Relaxed structures from a DFT study of MoO((CH3)3CN) adsorbed on Mo(321)

They can include metastable forms and reference structures, such as a clean host or a free molecule. Learned potentials proposed many of the starting structures, and made any amorphous part.

A slab (C4H9Mo67NO), relaxed in rev-vdW-DF2 with the first 30 atoms held:
82
Lattice="9.9571 0 0 -1.9914 11.1768 0 0 0 27.5" pbc="T T F"
Mo 0 0 6
Mo 7.966 1.863 6
Mo 5.974 3.726 6
Mo 3.983 5.588 6
Mo 1.991 7.451 6
Mo 0 9.314 6
Mo 2.987 0.532 6.841
Mo 0.996 2.395 6.841
Mo 8.961 4.258 6.841
Mo 6.97 6.121 6.841
Mo 4.978 7.983 6.841
Mo 2.987 9.846 6.841
Mo 5.974 1.065 7.683
Mo 3.983 2.927 7.683
Mo 1.991 4.79 7.683
Mo 0 6.653 7.683
Mo 7.966 8.516 7.683
Mo 5.974 10.379 7.683
Mo 8.961 1.597 8.525
Mo 6.97 3.46 8.525
Mo 4.978 5.322 8.525
Mo 2.987 7.185 8.525
Mo 0.996 9.048 8.525
Mo -0.996 10.911 8.525
Mo 3.983 0.266 9.366
Mo 1.991 2.129 9.366
Mo 0 3.992 9.366
Mo 7.966 5.854 9.366
Mo 5.974 7.717 9.366
Mo 3.983 9.58 9.366
Mo 6.978 0.794 10.219
Mo 5 2.657 10.219
Mo 3.003 4.517 10.215
Mo 1.015 6.38 10.216
Mo -0.98 8.241 10.221
Mo 6.975 10.105 10.179
Mo 0.022 1.312 11.045
Mo 8.012 3.168 11.069
Mo 6.013 5.031 11.067
Mo 4.022 6.898 11.071
Mo 2.024 8.771 11.07
Mo 0.044 10.633 11.077
Mo 3.021 1.832 11.917
Mo 1.029 3.707 11.916
Mo -0.958 5.555 11.902
Mo 6.991 7.43 11.917
Mo 4.999 9.31 11.869
Mo 3.037 11.175 11.905
Mo 7.97 9.862 12.701
Mo 7.974 0.518 12.759
Mo 6.001 2.417 12.787
Mo 4.006 4.244 12.759
Mo 2.015 6.129 12.764
Mo 0.029 7.97 12.839
Mo 8.95 2.927 13.504
Mo 6.934 4.801 13.502
Mo 4.962 6.666 13.487
Mo 3.012 8.534 13.489
Mo 0.958 1.133 13.6
Mo 1.032 10.331 13.577
Mo 3.937 1.553 14.201
Mo 1.959 3.572 14.226
Mo 4.016 10.877 14.234
Mo -0.044 5.312 14.256
Mo 8.009 7.115 14.288
Mo 5.926 9.052 14.324
Mo -1.191 9.743 14.971
N 2.061 0.19 15.226
O 7.358 8.492 15.675
H 3.857 1.918 16.537
H 2.188 2.642 16.588
C 2.21 0.455 16.703
H 0.156 1.184 16.871
H 2.103 10.546 16.858
C 2.834 1.827 16.97
H 0.673 9.54 17.162
H -1.671 10.618 17.246
C 0.809 0.433 17.341
C 1.105 10.543 17.324
H 2.962 1.999 18.051
H 0.872 0.634 18.422
H 1.213 10.701 18.408

A slab (C4H9Mo67NO), relaxed in rev-vdW-DF2 with the first 30 atoms held:
82
Lattice="9.9571 0 0 -1.9914 11.1768 0 0 0 27.5" pbc="T T F"
Mo 0 0 6
Mo 7.966 1.863 6
Mo 5.974 3.726 6
Mo 3.983 5.588 6
Mo 1.991 7.451 6
Mo 0 9.314 6
Mo 2.987 0.532 6.841
Mo 0.996 2.395 6.841
Mo 8.961 4.258 6.841
Mo 6.97 6.121 6.841
Mo 4.978 7.983 6.841
Mo 2.987 9.846 6.841
Mo 5.974 1.065 7.683
Mo 3.983 2.927 7.683
Mo 1.991 4.79 7.683
Mo 0 6.653 7.683
Mo 7.966 8.516 7.683
Mo 5.974 10.379 7.683
Mo 8.961 1.597 8.525
Mo 6.97 3.46 8.525
Mo 4.978 5.322 8.525
Mo 2.987 7.185 8.525
Mo 0.996 9.048 8.525
Mo -0.996 10.911 8.525
Mo 3.983 0.266 9.366
Mo 1.991 2.129 9.366
Mo 0 3.992 9.366
Mo 7.966 5.854 9.366
Mo 5.974 7.717 9.366
Mo 3.983 9.58 9.366
Mo 6.983 0.792 10.214
Mo 4.998 2.655 10.216
Mo 3.001 4.514 10.222
Mo 1.002 6.38 10.181
Mo -0.983 8.25 10.222
Mo 6.993 10.109 10.221
Mo 0.036 1.305 11.066
Mo 8.004 3.172 11.071
Mo 6.009 5.036 11.058
Mo 4.023 6.904 11.073
Mo 2.019 8.763 11.061
Mo 0.044 10.624 11.067
Mo 3.02 1.832 11.906
Mo 1.01 3.708 11.914
Mo -0.978 5.59 11.864
Mo 7.021 7.45 11.901
Mo 5.011 9.288 11.922
Mo 3.02 11.164 11.911
Mo 1.987 6.123 12.718
Mo 7.986 0.519 12.763
Mo 5.996 2.401 12.768
Mo 4.014 4.239 12.835
Mo 0.002 7.972 12.759
Mo 7.968 9.867 12.804
Mo 0.953 1.076 13.497
Mo 8.952 2.943 13.49
Mo 7.001 4.81 13.486
Mo 5.019 6.588 13.522
Mo 0.969 10.386 13.502
Mo 2.937 8.594 13.581
Mo 7.999 7.146 14.227
Mo 5.903 9.034 14.218
Mo 3.955 10.996 14.225
Mo 3.933 1.589 14.253
Mo 2.025 3.412 14.292
Mo -0.039 5.323 14.332
Mo 2.805 6.024 14.991
O 4.059 7.588 15.08
N 1.393 4.756 15.771
H 0.107 2.708 17.031
H 8.997 4.135 17.019
C 1.162 4.604 17.236
H 2.61 2.986 17.428
H 0.028 6.466 17.372
C -0.054 3.702 17.477
H 3.3 4.606 17.701
H 1.777 6.665 17.658
C 0.913 5.998 17.833
C 2.411 3.976 17.87
H -0.235 3.58 18.556
H 0.753 5.939 18.92
H 2.275 3.855 18.955

A slab (C4H9Mo67NO), relaxed in rev-vdW-DF2 with the first 30 atoms held:
82
Lattice="9.9571 0 0 -1.9914 11.1768 0 0 0 27.5" pbc="T T F"
Mo 0 0 6
Mo 7.966 1.863 6
Mo 5.974 3.726 6
Mo 3.983 5.588 6
Mo 1.991 7.451 6
Mo 0 9.314 6
Mo 2.987 0.532 6.841
Mo 0.996 2.395 6.841
Mo 8.961 4.258 6.841
Mo 6.97 6.121 6.841
Mo 4.978 7.983 6.841
Mo 2.987 9.846 6.841
Mo 5.974 1.065 7.683
Mo 3.983 2.927 7.683
Mo 1.991 4.79 7.683
Mo 0 6.653 7.683
Mo 7.966 8.516 7.683
Mo 5.974 10.379 7.683
Mo 8.961 1.597 8.525
Mo 6.97 3.46 8.525
Mo 4.978 5.322 8.525
Mo 2.987 7.185 8.525
Mo 0.996 9.048 8.525
Mo -0.996 10.911 8.525
Mo 3.983 0.266 9.366
Mo 1.991 2.129 9.366
Mo 0 3.992 9.366
Mo 7.966 5.854 9.366
Mo 5.974 7.717 9.366
Mo 3.983 9.58 9.366
Mo 6.987 0.792 10.216
Mo 4.996 2.659 10.221
Mo 3.007 4.516 10.219
Mo 1.002 6.378 10.188
Mo -0.979 8.251 10.213
Mo 6.99 10.108 10.212
Mo 4.03 6.904 11.04
Mo 0.039 1.312 11.067
Mo 8 3.173 11.067
Mo 6.004 5.053 11.084
Mo 2.028 8.761 11.063
Mo 0.043 10.62 11.066
Mo 3.022 1.838 11.912
Mo 1.025 3.721 11.921
Mo -0.971 5.588 11.861
Mo 7.021 7.443 11.905
Mo 5.016 9.272 11.914
Mo 3.021 11.149 11.909
Mo 2.02 6.132 12.726
Mo 7.976 0.518 12.755
Mo 5.978 2.387 12.772
Mo 4.011 4.252 12.797
Mo 0.017 7.954 12.763
Mo 7.983 9.867 12.768
Mo 0.955 1.072 13.498
Mo 8.944 2.944 13.469
Mo 7.013 4.796 13.475
Mo 2.943 8.512 13.524
Mo 0.958 10.404 13.49
Mo 5.016 6.655 13.655
Mo 3.942 1.573 14.249
Mo 8.028 7.168 14.228
Mo 5.964 9.085 14.211
Mo 3.946 10.883 14.218
Mo 2.023 3.416 14.285
Mo -0.069 5.321 14.328
Mo 2.853 5.938 15.138
N 4.684 6.203 15.597
O 1.314 4.838 15.711
H 6.924 4.708 16.023
H 5.455 3.782 16.459
H 7.108 7.14 16.558
C 6.111 4.607 16.774
C 5.325 5.919 16.887
C 6.262 7.069 17.274
H 5.728 8.032 17.272
H 6.588 4.348 17.732
H 3.546 4.942 17.705
C 4.228 5.772 17.958
H 3.644 6.702 18.049
H 6.696 6.903 18.271
H 4.668 5.547 18.941

A slab (C4H9Mo67NO), relaxed in rev-vdW-DF2 with the first 30 atoms held:
82
Lattice="9.9571 0 0 -1.9914 11.1768 0 0 0 27.5" pbc="T T F"
Mo 0 0 6
Mo 7.966 1.863 6
Mo 5.974 3.726 6
Mo 3.983 5.588 6
Mo 1.991 7.451 6
Mo 0 9.314 6
Mo 2.987 0.532 6.841
Mo 0.996 2.395 6.841
Mo 8.961 4.258 6.841
Mo 6.97 6.121 6.841
Mo 4.978 7.983 6.841
Mo 2.987 9.846 6.841
Mo 5.974 1.065 7.683
Mo 3.983 2.927 7.683
Mo 1.991 4.79 7.683
Mo 0 6.653 7.683
Mo 7.966 8.516 7.683
Mo 5.974 10.379 7.683
Mo 8.961 1.597 8.525
Mo 6.97 3.46 8.525
Mo 4.978 5.322 8.525
Mo 2.987 7.185 8.525
Mo 0.996 9.048 8.525
Mo -0.996 10.911 8.525
Mo 3.983 0.266 9.366
Mo 1.991 2.129 9.366
Mo 0 3.992 9.366
Mo 7.966 5.854 9.366
Mo 5.974 7.717 9.366
Mo 3.983 9.58 9.366
Mo 6.989 0.792 10.216
Mo 4.993 2.651 10.223
Mo 2.993 4.517 10.181
Mo 1.008 6.387 10.222
Mo -0.973 8.246 10.221
Mo 6.983 10.106 10.214
Mo 0.038 1.309 11.071
Mo 8.001 3.173 11.058
Mo 6.014 5.041 11.072
Mo 4.011 6.901 11.06
Mo 2.034 8.761 11.067
Mo 0.036 10.619 11.066
Mo 3.002 1.845 11.914
Mo 1.014 3.727 11.865
Mo -0.944 5.588 11.901
Mo 7.002 7.426 11.922
Mo 5.011 9.302 11.912
Mo 3.02 11.146 11.907
Mo 3.978 4.261 12.719
Mo 7.988 0.538 12.768
Mo 6.006 2.376 12.834
Mo 1.994 6.11 12.759
Mo 0.003 8.004 12.804
Mo 7.986 9.833 12.764
Mo 0.986 1.08 13.489
Mo 8.992 2.947 13.486
Mo 7.011 4.725 13.521
Mo 2.96 8.523 13.503
Mo 0.952 10.39 13.498
Mo 4.927 6.732 13.58
Mo 0.033 5.284 14.226
Mo 7.891 7.169 14.219
Mo 5.946 9.133 14.225
Mo 4.015 1.55 14.293
Mo 1.952 3.46 14.333
Mo 3.932 10.903 14.253
Mo 4.802 4.163 14.99
O 6.056 5.73 15.079
N 3.388 2.898 15.77
H 1.93 0.973 17.039
H 0.998 2.491 17.034
C 3.156 2.764 17.236
H 4.45 1.02 17.412
H 2.198 4.721 17.384
C 1.864 1.977 17.485
H 5.288 2.568 17.684
H 3.962 4.759 17.656
C 3.04 4.174 17.836
C 4.347 2.022 17.858
H 1.679 1.873 18.565
H 4.207 1.908 18.944
H 2.889 4.128 18.925
